Relaxed surfaces of LiTiON (Pmmn)

Miller indices refer to the conventional cell with roughly a = 3.0 Å, b = 4.1 Å, c = 6.1 Å. A slab's termination, or an adsorbate's site, needn't be the most stable one. Unless it was free, the lattice is the bulk crystal's, which may come from another functional.

A (001) slab (6 Li, 6 N, 6 O and 6 Ti atoms), relaxed in r2SCAN+rVV10:
24
Lattice="2.9557 0 0 0 4.0533 0 0 0 31.3979" pbc="T T F"
O 2.217 1.013 7.595
Li 2.217 3.04 7.578
Ti 0.739 1.013 8.855
N 0.739 3.04 9.05
N 2.217 1.013 10.324
Ti 2.217 3.04 10.508
O 0.739 3.04 11.818
Li 0.739 1.013 12.01
Li 2.217 3.04 13.369
O 2.217 1.013 13.565
Ti 0.739 1.013 14.889
N 0.739 3.04 15.083
N 2.217 1.013 16.315
Ti 2.217 3.04 16.509
O 0.739 3.04 17.833
Li 0.739 1.013 18.029
Li 2.217 3.04 19.388
O 2.217 1.013 19.58
Ti 0.739 1.013 20.89
N 0.739 3.04 21.074
N 2.217 1.013 22.348
Ti 2.217 3.04 22.543
Li 0.739 1.013 23.82
O 0.739 3.04 23.803

A (010) slab (6 Li, 6 N, 6 O and 6 Ti atoms), relaxed in r2SCAN+rVV10:
24
Lattice="2.9557 0 0 0 6.0096 0 0 0 24.8332" pbc="T T F"
Li 0.739 0.69 7.286
O 2.217 5.131 7.266
N 2.217 2.442 7.399
Ti 0.739 3.798 7.487
Ti 2.217 2.153 9.315
O 0.739 0.858 9.37
N 0.739 3.648 9.36
Li 2.217 5.343 9.379
Li 0.739 0.662 11.408
N 2.217 2.396 11.41
Ti 0.739 3.809 11.435
O 2.217 5.143 11.4
O 0.739 0.866 13.433
Ti 2.217 2.201 13.398
N 0.739 3.614 13.423
Li 2.217 5.347 13.425
Li 0.739 0.667 15.454
N 2.217 2.362 15.473
Ti 0.739 3.857 15.518
O 2.217 5.151 15.464
Ti 2.217 2.211 17.347
N 0.739 3.568 17.434
Li 2.217 5.32 17.548
O 0.739 0.879 17.567

A (102) slab (10 Li, 10 N, 10 O and 10 Ti atoms), relaxed in r2SCAN+rVV10:
40
Lattice="4.0533 0 0 0 8.4297 0 0 0 23.3201" pbc="T T F"
N 3.04 2.03 7.273
O 1.013 4.098 7.429
Li 3.04 4.223 7.392
Li 1.013 6.154 7.411
N 1.013 0.132 7.511
Ti 3.04 0.12 7.495
O 3.04 6.424 7.545
Ti 1.013 2.286 7.578
N 3.04 0.022 9.417
Ti 3.04 6.28 9.425
O 1.013 2.127 9.455
Li 1.013 4.212 9.492
Ti 1.013 0.063 9.557
Li 3.04 2.251 9.645
N 1.013 6.491 9.619
O 3.04 4.364 9.654
O 1.013 0.037 11.539
N 3.04 6.341 11.549
Li 1.013 2.16 11.612
Ti 3.04 4.32 11.646
Li 3.04 0.191 11.708
Ti 1.013 6.461 11.674
O 3.04 2.313 11.781
N 1.013 4.44 11.771
Li 1.013 0.1 13.675
N 3.04 4.29 13.701
O 1.013 6.416 13.666
Ti 3.04 2.287 13.763
Li 3.04 6.568 13.828
O 3.04 0.224 13.865
N 1.013 2.328 13.903
Ti 1.013 4.501 13.896
Ti 3.04 0.065 15.742
Ti 1.013 2.23 15.825
N 3.04 2.219 15.809
O 1.013 4.356 15.775
Li 3.04 4.626 15.909
Li 1.013 6.557 15.928
O 3.04 6.683 15.891
N 1.013 0.32 16.047

A (001) slab (8 Li, 8 N, 8 O and 8 Ti atoms), relaxed in r2SCAN+rVV10 with the first 12 atoms held:
32
Lattice="2.9557 0 0 0 4.0533 0 0 0 37.4075" pbc="T T F"
Ti 0.739 1.013 14.891
N 0.739 3.04 15.084
N 2.217 1.013 16.314
Ti 2.217 3.04 16.507
O 0.739 3.04 17.834
Li 0.739 1.013 18.038
Li 2.217 3.04 19.369
O 2.217 1.013 19.574
Ti 0.739 1.013 20.901
N 0.739 3.04 21.094
N 2.217 1.013 22.323
Ti 2.217 3.04 22.516
O 2.217 1.013 7.596
Li 2.217 3.04 7.579
Ti 0.739 1.013 8.856
N 0.739 3.04 9.051
N 2.217 1.013 10.325
Ti 2.217 3.04 10.509
O 0.739 3.04 11.819
Li 0.739 1.013 12.011
Li 2.217 3.04 13.369
O 2.217 1.013 13.566
O 0.739 3.04 23.842
Li 0.739 1.013 24.039
Li 2.217 3.04 25.396
O 2.217 1.013 25.589
Ti 0.739 1.013 26.898
N 0.739 3.04 27.083
N 2.217 1.013 28.357
Ti 2.217 3.04 28.551
Li 0.739 1.013 29.829
O 0.739 3.04 29.812
